Relaxed structures from a DFT study of F on O's site in amorphous In-Ga oxide (In:Ga = 1:2)

They can include metastable forms and reference structures, such as a clean host or a free molecule. Learned potentials proposed many of the starting structures, and made any amorphous part.

A periodic cell (FGa48In24O107, charge +1), relaxed in r2SCAN:
180
Lattice="13.0356 0 0 0 13.0356 0 0 0 13.0356" pbc="T T T"
O 1.101 6.452 0.051
Ga 10.912 0.81 0.214
O 3.973 2.728 0.161
Ga 0.159 3.223 0.286
O 6.427 4.705 0.314
O 6.342 8.726 0.288
O 4.387 10.815 0.402
O 11.457 2.585 0.495
O 9 8.301 0.585
O 3.775 5.586 0.741
Ga 10.102 9.847 0.8
In 2.855 1.014 0.939
O 3.384 8.396 0.927
Ga 4.799 4.093 1.053
In 2.438 10.341 1.268
In 5.723 12.206 1.274
Ga 7.834 4.115 1.443
O 7.125 2.331 1.466
O 0.569 9.313 1.462
In 10.296 6.827 1.567
O 0.947 3.979 1.748
O 1.546 12.435 1.738
O 10.976 12.768 1.701
Ga 0.969 5.87 1.791
In 7.47 9.277 1.935
O 9.041 10.724 2.006
O 10.999 8.765 2.115
O 9.019 5.32 2.161
O 12.236 6.13 2.232
O 4.395 0.338 2.32
In 4.137 7.016 2.269
O 7.617 12.996 2.495
Ga 9.404 12.422 2.675
O 4.724 3.797 2.849
O 6.149 10.743 2.757
In 12.814 12.799 2.846
O 2.255 1.768 2.88
O 5.944 6.159 2.998
O 2.259 6.313 3.026
Ga 12.558 9.192 2.984
O 12.494 1.787 3.13
Ga 7.701 1.815 3.198
O 3.009 10.633 3.281
Ga 0.912 3.004 3.396
O 7.505 3.765 3.476
O 9.558 1.593 3.579
In 2.799 12.662 3.583
O 7.852 8.333 3.732
O 4.872 8.374 3.692
O 12.605 10.897 3.742
Ga 4.661 10.133 3.775
Ga 8.813 5.142 4.036
O 10.056 6.711 4.085
In 3.88 2.431 4.167
Ga 11.123 2.557 4.185
Ga 5.862 4.646 4.182
In 12.094 6.087 4.331
Ga 6.343 7.412 4.371
O 12.964 8.045 4.368
In 6.979 11.974 4.382
O 12.588 3.929 4.456
O 9.37 12.163 4.518
O 2.208 3.695 4.691
Ga 2.622 5.504 4.671
O 7.158 0.978 4.848
Ga 9.369 8.302 4.788
O 0.989 12.828 4.831
O 10.015 4.002 4.91
O 7.327 5.809 5.149
O 3.523 0.658 5.239
O 4.306 5.919 5.209
O 5.201 11.074 5.26
O 5.368 3.279 5.4
Ga 0.419 11.148 5.39
Ga 9.255 0.815 5.529
O 10.533 9.588 5.451
O 1.15 6.047 5.649
O 7.682 10.412 5.63
O 11.081 1.397 5.734
O 1.598 9.809 5.824
Ga 1.011 7.949 5.937
Ga 9.382 10.953 6.105
O 5.983 8.085 6.191
Ga 1.946 0.789 6.319
O 11.695 5.75 6.368
In 0.265 4.257 6.511
O 8.895 7.605 6.476
In 6.491 2.073 6.624
O 8.589 2.274 6.592
Ga 6.119 9.961 6.591
O 0.667 2.09 6.712
Ga 9.787 3.623 6.749
O 2.865 7.882 6.69
Ga 4.502 7.011 6.813
O 12.392 11.201 6.909
Ga 7.478 6.331 7.025
Ga 10.245 6.468 7.032
O 9.232 12.586 6.986
Ga 2.843 9.688 7.222
Ga 12.034 1.529 7.311
O 12.721 8.207 7.321
Ga 11.479 9.606 7.29
O 2.087 12.167 7.278
O 6.17 0.19 7.497
O 9.005 5.144 7.486
O 5.752 5.736 7.495
O 3.273 1.538 7.569
O 11.411 3.302 7.713
O 4.511 10.427 7.656
In 4.17 12.644 7.696
O 9.761 10.01 7.891
O 7.099 10.24 8.273
O 6.359 3.105 8.542
O 0.691 4.944 8.471
O 3.435 4.365 8.566
F 10.454 7.425 8.595
In 7.928 12.581 8.566
O 7.57 7.295 8.708
Ga 8.453 8.941 8.661
In 0.615 11.344 8.65
Ga 5.278 4.546 8.802
O 4.491 7.756 8.794
O 12.136 0.61 8.902
Ga 2.807 2.574 8.92
O 1.987 9.626 8.876
O 8.675 1.455 9.288
O 12.119 9.921 9.348
In 12.897 7.889 9.426
Ga 2.171 5.382 9.472
In 12.33 3.994 9.701
In 5.543 10.586 9.73
O 1.154 2.661 9.801
Ga 7.711 2.888 9.819
Ga 6 7.306 9.798
O 4.256 12.332 9.788
O 1.771 7.121 9.864
Ga 3.143 8.445 9.956
In 10.448 0.929 10.202
O 11.732 6.067 10.187
O 9.497 12.047 10.217
O 6.838 12.212 10.336
O 1.447 12.289 10.258
O 3.853 2.285 10.417
O 5.681 5.516 10.36
O 9.236 8.658 10.43
O 8.345 4.518 10.453
In 9.599 6.425 10.574
O 10.8 3.004 10.698
O 6.395 8.89 10.697
In 10.523 10.306 10.684
In 0.543 0.962 10.804
O 3.872 9.981 10.926
In 5.206 0.71 11.091
O 2.574 4.854 11.245
O 6.721 2.287 11.31
Ga 2.845 11.563 11.283
O 3.91 7.565 11.513
Ga 7.013 5.128 11.648
O 12.61 8.086 11.601
O 11.852 0.355 11.738
O 7.845 6.773 11.652
Ga 8.14 12.146 11.712
Ga 2.898 3.108 11.751
O 12.747 4.354 11.94
Ga 12.492 6.239 12.035
Ga 7.79 8.658 12.027
O 3.48 0.032 12.225
O 1.599 10.478 12.324
O 8.589 10.47 12.304
O 9.201 0.651 12.45
Ga 10.532 3.832 12.372
Ga 2.858 6.37 12.402
O 1.417 2.073 12.544
O 10.663 5.802 12.627
O 11.404 10.329 12.607
O 6.68 0.047 12.713
Ga 4.598 9.065 12.663
Ga 0.071 9.509 12.711
Ga 7.714 1.792 12.834
O 8.841 3.442 12.98

A periodic cell (FGa48In24O107, charge +1), relaxed in HSE06:
180
Lattice="13.0356 0 0 0 13.0356 0 0 0 13.0356" pbc="T T T"
O 1.104 6.429 0.063
Ga 10.91 0.809 0.217
O 3.937 2.745 0.162
Ga 0.158 3.213 0.272
O 6.429 4.682 0.298
O 6.342 8.767 0.271
O 4.359 10.827 0.399
O 11.46 2.582 0.489
O 8.998 8.296 0.594
O 3.791 5.602 0.744
Ga 10.11 9.828 0.79
In 2.85 1.018 0.935
Ga 4.79 4.096 1.043
O 3.397 8.424 0.973
In 2.431 10.352 1.286
In 5.702 12.199 1.262
Ga 7.837 4.099 1.432
O 7.149 2.313 1.47
O 0.569 9.329 1.467
In 10.29 6.822 1.579
O 0.917 3.969 1.746
O 10.98 12.785 1.716
Ga 0.958 5.854 1.799
O 1.537 12.448 1.752
In 7.479 9.284 1.922
O 9.058 10.713 1.994
O 9.009 5.318 2.15
O 11.017 8.755 2.098
O 12.233 6.132 2.241
O 4.381 0.329 2.295
In 4.117 7.019 2.285
O 7.637 12.986 2.507
O 6.156 10.748 2.735
Ga 9.413 12.4 2.679
O 4.743 3.777 2.834
O 2.256 1.778 2.866
In 12.816 12.796 2.86
O 5.918 6.159 3
O 2.252 6.296 3.027
Ga 12.56 9.193 2.988
Ga 7.716 1.803 3.204
O 12.494 1.775 3.168
O 3.028 10.665 3.281
Ga 0.902 3.001 3.394
O 7.511 3.76 3.464
O 9.561 1.6 3.611
In 2.798 12.685 3.578
O 7.849 8.337 3.715
O 4.874 8.381 3.685
Ga 4.672 10.14 3.759
O 12.614 10.896 3.751
Ga 8.812 5.139 4.023
O 10.052 6.714 4.055
In 3.865 2.456 4.162
Ga 11.124 2.557 4.209
Ga 5.872 4.636 4.161
In 12.083 6.095 4.327
Ga 6.343 7.415 4.354
O 12.969 8.04 4.369
In 6.991 11.969 4.371
O 12.582 3.938 4.462
O 9.384 12.159 4.521
O 2.203 3.701 4.664
Ga 2.606 5.505 4.68
Ga 9.363 8.297 4.778
O 0.995 12.82 4.837
O 7.166 0.964 4.851
O 10.008 4.009 4.915
O 7.322 5.81 5.129
O 3.5 0.693 5.221
O 4.29 5.911 5.208
O 5.225 11.072 5.239
O 5.379 3.271 5.38
Ga 0.429 11.146 5.4
Ga 9.248 0.81 5.53
O 10.523 9.581 5.457
O 7.684 10.411 5.617
O 1.147 6.045 5.668
O 11.065 1.414 5.764
O 1.598 9.803 5.841
Ga 1.003 7.947 5.949
Ga 9.374 10.946 6.109
O 5.978 8.09 6.172
Ga 1.943 0.795 6.322
O 11.69 5.776 6.353
O 8.899 7.583 6.447
In 0.227 4.275 6.519
In 6.488 2.077 6.618
O 8.578 2.265 6.598
Ga 6.124 9.965 6.579
O 0.664 2.104 6.713
Ga 9.77 3.613 6.745
O 2.872 7.879 6.677
Ga 4.504 7.01 6.784
O 12.414 11.184 6.929
Ga 7.477 6.334 7.003
Ga 10.229 6.452 7.032
O 9.197 12.575 6.983
Ga 2.867 9.671 7.216
Ga 12.036 1.56 7.324
O 12.724 8.21 7.341
Ga 11.481 9.602 7.291
O 2.091 12.182 7.287
O 6.15 0.223 7.52
O 8.987 5.135 7.466
O 5.75 5.757 7.496
O 3.266 1.533 7.576
O 4.514 10.445 7.639
O 11.404 3.332 7.709
In 4.161 12.652 7.727
O 9.764 9.995 7.888
O 7.091 10.239 8.261
O 6.367 3.128 8.54
O 0.685 4.911 8.483
O 3.443 4.365 8.583
F 10.442 7.387 8.597
In 7.915 12.619 8.569
O 7.573 7.31 8.676
Ga 8.446 8.955 8.676
In 0.655 11.297 8.65
Ga 5.284 4.562 8.8
O 4.487 7.773 8.793
O 12.118 0.671 8.923
Ga 2.821 2.574 8.926
O 2.015 9.623 8.869
O 8.674 1.466 9.306
In 12.892 7.883 9.441
O 12.129 9.911 9.364
Ga 2.165 5.377 9.468
In 12.331 3.991 9.719
Ga 6.012 7.322 9.748
In 5.55 10.583 9.726
O 1.176 2.649 9.824
Ga 7.699 2.895 9.833
O 1.77 7.118 9.829
O 4.273 12.327 9.799
Ga 3.146 8.441 9.963
In 10.442 0.939 10.213
O 11.73 6.073 10.203
O 9.51 12.052 10.224
O 5.693 5.548 10.348
O 6.851 12.199 10.33
O 1.443 12.27 10.261
O 3.862 2.276 10.42
O 9.253 8.66 10.422
O 8.337 4.522 10.472
In 9.618 6.434 10.606
O 10.802 3.015 10.704
O 6.418 8.886 10.665
In 10.527 10.313 10.676
In 0.533 0.942 10.782
O 3.887 9.984 10.924
In 5.206 0.701 11.098
O 2.573 4.845 11.238
O 6.724 2.249 11.31
Ga 2.849 11.559 11.301
O 3.859 7.586 11.542
Ga 7.011 5.16 11.646
O 12.648 8.073 11.61
O 11.849 0.375 11.738
Ga 2.877 3.087 11.734
O 7.873 6.784 11.664
Ga 8.145 12.136 11.707
O 12.759 4.353 11.933
Ga 12.5 6.233 12.044
Ga 7.785 8.668 12.019
O 3.482 0.039 12.224
O 1.604 10.484 12.341
O 8.597 10.461 12.294
Ga 10.528 3.827 12.378
Ga 2.851 6.342 12.402
O 9.2 0.638 12.459
O 1.406 2.058 12.537
O 10.677 5.795 12.639
O 11.405 10.305 12.592
O 6.68 0.02 12.715
Ga 4.577 9.074 12.684
Ga 0.079 9.509 12.714
Ga 7.715 1.775 12.836
O 8.847 3.423 12.983

A periodic cell (FGa48In24O107, charge -1), relaxed in r2SCAN:
180
Lattice="13.0356 0 0 0 13.0356 0 0 0 13.0356" pbc="T T T"
Ga 10.952 0.444 0.125
O 3.857 2.769 0.126
O 1.16 6.44 0.122
O 6.47 4.597 0.277
O 6.265 8.677 0.333
O 4.405 10.848 0.4
O 11.505 2.168 0.498
Ga 0.069 3.157 0.507
O 3.897 5.633 0.694
O 8.87 8.285 0.687
Ga 10.021 9.806 0.804
In 2.81 1.065 0.945
O 3.35 8.464 0.939
Ga 4.797 4.067 0.999
Ga 7.947 4.078 1.344
In 2.448 10.417 1.261
In 5.722 12.212 1.306
O 7.286 2.301 1.423
In 10.376 6.852 1.474
O 0.55 9.429 1.452
O 10.96 12.604 1.737
Ga 0.963 5.861 1.845
O 1.524 12.5 1.778
O 0.975 3.979 1.86
In 7.381 9.23 2.006
O 8.959 10.678 2.021
O 9.116 5.293 2.075
O 10.974 8.789 2.126
In 4.159 7.058 2.213
O 4.365 0.362 2.296
O 12.259 6.16 2.322
O 7.616 12.983 2.509
Ga 9.36 12.344 2.689
O 4.777 3.741 2.798
O 6.115 10.769 2.808
In 12.789 12.829 2.866
O 2.269 1.8 2.956
O 5.936 6.166 2.991
O 2.319 6.306 3.012
Ga 12.536 9.235 2.965
O 12.493 1.827 3.12
Ga 7.689 1.802 3.201
O 2.989 10.664 3.278
O 7.548 3.785 3.413
Ga 0.94 3.021 3.482
O 9.534 1.556 3.641
O 4.899 8.399 3.637
In 2.792 12.691 3.592
O 12.542 10.935 3.747
O 7.803 8.335 3.825
Ga 4.62 10.139 3.801
Ga 8.838 5.166 3.968
Ga 5.925 4.626 4.101
O 10.044 6.698 4.081
In 3.919 2.444 4.183
Ga 11.122 2.565 4.182
In 12.091 6.143 4.405
Ga 6.279 7.385 4.421
O 12.984 8.1 4.353
In 6.886 12.04 4.428
O 12.602 3.935 4.497
O 9.312 12.149 4.542
O 6.743 1.067 4.67
Ga 2.677 5.583 4.69
O 2.238 3.76 4.774
Ga 9.351 8.255 4.826
O 0.981 12.844 4.836
O 10.007 3.991 4.859
O 7.329 5.797 5.135
O 3.528 0.672 5.25
O 4.324 6.067 5.239
O 5.123 11.066 5.296
O 5.334 3.402 5.407
O 10.5 9.57 5.433
Ga 0.359 11.176 5.381
Ga 9.396 0.744 5.549
O 1.182 6.126 5.644
O 11.166 1.342 5.683
O 7.614 10.51 5.687
O 1.603 9.901 5.771
Ga 1.066 8.037 5.91
Ga 9.361 10.908 6.122
O 5.987 8.118 6.208
Ga 1.959 0.769 6.332
O 8.514 2.178 6.43
In 0.427 4.247 6.438
O 11.695 5.707 6.421
O 8.932 7.561 6.533
In 6.411 2.066 6.562
Ga 6.074 9.977 6.623
O 0.679 2.058 6.69
Ga 9.658 3.576 6.663
O 2.905 8.05 6.664
Ga 4.488 7.106 6.889
O 12.336 11.229 6.887
Ga 7.451 6.3 7.025
O 9.3 12.553 7.019
Ga 10.255 6.425 7.154
Ga 2.761 9.848 7.248
Ga 12.045 1.567 7.3
O 12.812 8.283 7.29
Ga 11.497 9.601 7.342
O 2.094 12.147 7.297
O 6.186 0.161 7.439
O 8.942 5.094 7.432
O 5.705 5.769 7.536
O 3.303 1.527 7.571
O 11.147 3.171 7.704
O 4.485 10.488 7.699
In 4.183 12.657 7.735
O 9.741 9.956 7.869
O 7.083 10.23 8.301
O 0.525 4.444 8.44
O 6.261 3.101 8.469
In 7.898 12.515 8.539
O 3.305 4.399 8.604
O 7.576 7.273 8.692
F 10.774 7.392 8.651
Ga 8.438 8.921 8.686
In 0.493 11.544 8.672
O 12.19 0.523 8.816
Ga 5.147 4.554 8.81
O 4.651 7.957 8.768
O 1.921 9.7 8.922
Ga 2.974 2.582 8.953
O 8.656 1.418 9.232
O 12.101 10.002 9.303
O 2.053 7.079 9.351
In 0.215 8.099 9.395
In 11.637 4.459 9.453
Ga 1.737 5.276 9.583
Ga 7.579 2.79 9.766
Ga 6.052 7.298 9.804
In 5.506 10.544 9.754
O 4.231 12.339 9.817
Ga 3.212 8.418 9.906
In 10.442 0.783 10.079
O 1.549 2.601 10.124
O 9.44 11.946 10.15
O 1.424 12.458 10.236
O 12.955 5.988 10.303
O 6.799 12.181 10.328
O 4.132 2.418 10.41
O 8.165 4.38 10.416
O 5.588 5.548 10.357
O 9.213 8.619 10.401
In 9.632 6.289 10.64
O 11.269 2.676 10.686
In 10.512 10.224 10.678
In 0.381 1.094 10.848
O 6.385 8.875 10.755
O 3.82 9.999 10.938
In 5.2 0.7 11.132
Ga 2.802 11.662 11.228
O 6.765 2.149 11.323
O 2.472 4.843 11.288
O 3.838 7.585 11.513
O 0.007 8.294 11.504
O 11.815 0.014 11.608
Ga 2.794 3.03 11.627
Ga 6.936 5.087 11.591
O 7.808 6.716 11.639
Ga 8.103 12.058 11.685
Ga 12.634 6.43 12.071
Ga 7.755 8.58 12.088
O 3.464 0.098 12.226
Ga 10.706 3.416 12.321
O 8.574 10.406 12.309
O 9.226 0.516 12.392
Ga 2.873 6.309 12.378
O 1.577 10.733 12.381
O 10.845 6.728 12.46
O 12.219 4.481 12.608
O 11.341 10.289 12.614
O 1.29 2.063 12.672
Ga 4.556 9.091 12.655
Ga 0.095 9.675 12.692
O 6.709 13.011 12.737
Ga 7.795 1.695 12.803
O 8.985 3.38 12.883

A periodic cell (FGa48In24O107, charge -1), relaxed in HSE06:
180
Lattice="13.0356 0 0 0 13.0356 0 0 0 13.0356" pbc="T T T"
Ga 10.951 0.459 0.134
O 3.837 2.781 0.133
O 1.16 6.424 0.126
O 6.471 4.585 0.268
O 6.28 8.72 0.303
O 4.379 10.851 0.398
O 11.508 2.177 0.502
Ga 0.07 3.156 0.481
O 3.9 5.638 0.703
O 8.877 8.286 0.678
Ga 10.034 9.797 0.787
In 2.811 1.068 0.944
Ga 4.794 4.07 0.996
O 3.365 8.478 0.982
Ga 7.95 4.068 1.339
In 2.443 10.42 1.281
In 5.702 12.199 1.292
O 7.299 2.288 1.429
In 10.374 6.852 1.471
O 0.552 9.438 1.458
O 10.972 12.617 1.742
Ga 0.944 5.846 1.845
O 1.523 12.511 1.788
O 0.937 3.97 1.858
In 7.402 9.234 1.978
O 8.978 10.672 2.004
O 9.106 5.302 2.065
O 10.989 8.784 2.106
In 4.126 7.048 2.24
O 4.359 0.351 2.277
O 12.25 6.163 2.326
O 7.63 12.968 2.511
Ga 9.376 12.328 2.69
O 4.791 3.722 2.788
O 6.124 10.757 2.778
O 2.266 1.813 2.938
In 12.798 12.824 2.875
O 5.901 6.16 3.001
O 2.297 6.288 3.017
Ga 12.535 9.238 2.968
Ga 7.712 1.785 3.199
O 12.49 1.807 3.164
O 3.013 10.698 3.277
O 7.56 3.779 3.397
Ga 0.918 3.016 3.48
O 9.542 1.56 3.649
O 4.879 8.394 3.647
In 2.797 12.716 3.588
O 7.799 8.33 3.792
Ga 4.634 10.14 3.784
O 12.557 10.934 3.753
Ga 8.843 5.167 3.958
Ga 5.943 4.607 4.082
O 10.04 6.703 4.068
In 3.878 2.489 4.186
Ga 11.116 2.557 4.207
In 12.08 6.155 4.399
Ga 6.28 7.388 4.402
O 12.985 8.1 4.353
In 6.921 12.006 4.401
O 12.587 3.941 4.501
O 9.332 12.145 4.537
O 6.886 1.018 4.728
Ga 2.643 5.583 4.703
O 2.218 3.763 4.754
Ga 9.34 8.258 4.812
O 0.993 12.836 4.838
O 9.995 3.992 4.863
O 7.324 5.796 5.115
O 3.51 0.714 5.233
O 4.289 6.045 5.255
O 5.161 11.066 5.268
O 5.365 3.363 5.375
O 10.49 9.564 5.435
Ga 0.374 11.175 5.388
Ga 9.343 0.756 5.544
O 11.121 1.357 5.717
O 1.154 6.121 5.653
O 7.628 10.482 5.664
O 1.606 9.895 5.789
Ga 1.052 8.034 5.92
Ga 9.359 10.907 6.119
O 5.975 8.119 6.188
Ga 1.954 0.781 6.333
O 11.675 5.73 6.404
O 8.514 2.197 6.473
In 0.359 4.26 6.453
O 8.921 7.554 6.501
In 6.422 2.061 6.571
Ga 6.081 9.98 6.607
O 0.663 2.067 6.674
Ga 9.661 3.587 6.668
O 2.892 8.031 6.669
Ga 4.483 7.101 6.865
O 12.354 11.218 6.896
Ga 7.452 6.307 7.004
O 9.24 12.55 7.003
Ga 10.237 6.434 7.147
Ga 12.039 1.58 7.306
O 12.815 8.291 7.308
Ga 2.776 9.819 7.253
O 2.089 12.169 7.303
O 8.937 5.105 7.423
Ga 11.497 9.603 7.35
O 6.156 0.195 7.49
O 5.709 5.786 7.535
O 3.29 1.522 7.584
O 11.168 3.21 7.695
O 4.482 10.501 7.677
In 4.165 12.662 7.772
O 9.743 9.957 7.863
O 7.075 10.236 8.284
O 0.523 4.448 8.448
O 6.261 3.112 8.476
In 7.887 12.541 8.55
O 3.32 4.398 8.627
F 10.757 7.398 8.629
O 7.581 7.294 8.66
Ga 8.434 8.941 8.693
In 0.516 11.52 8.666
O 12.184 0.543 8.823
Ga 5.159 4.57 8.809
O 4.639 7.963 8.762
O 1.931 9.696 8.921
Ga 2.985 2.587 8.96
O 8.655 1.415 9.257
O 12.106 10.004 9.311
O 2.052 7.084 9.372
In 0.227 8.109 9.405
In 11.635 4.467 9.468
Ga 1.736 5.282 9.583
In 5.516 10.539 9.746
Ga 7.569 2.785 9.779
Ga 6.061 7.309 9.758
O 4.244 12.325 9.835
Ga 3.223 8.412 9.921
In 10.45 0.793 10.081
O 1.553 2.576 10.122
O 9.457 11.957 10.159
O 1.423 12.418 10.246
O 5.605 5.575 10.346
O 12.956 5.997 10.3
O 6.812 12.16 10.329
O 4.125 2.395 10.422
O 8.152 4.367 10.436
O 9.223 8.633 10.393
O 11.221 2.7 10.677
In 9.653 6.288 10.656
O 6.411 8.868 10.716
In 10.515 10.233 10.671
In 0.409 1.062 10.84
O 3.84 9.993 10.937
In 5.199 0.687 11.14
Ga 2.815 11.647 11.248
O 6.765 2.111 11.325
O 2.467 4.834 11.285
O 3.812 7.596 11.543
O 0.025 8.294 11.508
O 11.818 0.057 11.613
Ga 2.79 3.02 11.624
Ga 6.941 5.113 11.592
O 7.842 6.719 11.645
Ga 8.112 12.054 11.685
Ga 12.64 6.433 12.066
Ga 7.763 8.589 12.066
O 3.465 0.098 12.23
Ga 10.699 3.414 12.324
O 8.588 10.403 12.3
O 9.222 0.503 12.416
Ga 2.871 6.289 12.382
O 1.591 10.724 12.398
O 10.86 6.729 12.471
O 12.216 4.475 12.59
O 11.351 10.282 12.597
O 1.29 2.056 12.664
Ga 4.544 9.091 12.677
Ga 0.104 9.672 12.696
O 6.704 12.988 12.74
Ga 7.791 1.68 12.809
O 8.987 3.365 12.894
